Relaxed surfaces of Ca4Ni3O12 (P-1)

Miller indices refer to the conventional cell with roughly a = 4.9 Å, b = 5.7 Å, c = 8.7 Å, alpha = 90.0°, beta = 101.2°, gamma = 90.0°. A slab's termination, or an adsorbate's site, needn't be the most stable one. Unless it was free, the lattice is the bulk crystal's, which may come from another functional.

A (001) slab (8 Ca, 6 Ni and 24 O atoms), relaxed in r2SCAN+rVV10+U:
38
Lattice="4.7669 0 0 -0.1682 5.7764 0 0 0 31.4085" pbc="T T F"
O 0.713 1.032 8.181
O 0.577 5.339 8.184
Ca 2.96 0.317 8.825
Ca 0.995 3.18 9.336
O 2.052 1.619 10.559
O 4.003 3.235 10.559
O 1.925 4.791 10.572
O 4.351 0.336 10.673
Ni 1.185 0.325 11.599
Ni 3.541 1.786 11.626
Ni 3.431 4.637 11.624
O 2.752 0.321 12.577
O 0.33 1.607 12.645
O 0.198 4.815 12.642
O 2.965 3.189 12.673
Ca 1.164 3.277 13.97
Ca 4.127 0.28 14.405
O 2.177 4.836 15.462
O 0.298 1.934 15.723
O 0.702 4.835 15.686
O 3.59 1.932 15.946
Ca 1.808 0.712 17.003
Ca 4.603 3.492 17.438
O 2.802 3.58 18.735
O 3.183 0.671 18.831
O 0.803 1.954 18.766
O 0.67 5.161 18.763
Ni -0.016 0.668 19.809
Ni 2.336 2.132 19.785
Ni 2.226 4.982 19.783
O 1.585 0.656 20.736
O 3.842 1.977 20.837
O 1.765 3.534 20.849
O 3.715 5.149 20.849
Ca 0.006 3.588 22.073
Ca 2.975 0.675 22.584
O 0.424 1.43 23.224
O 0.288 5.736 23.227
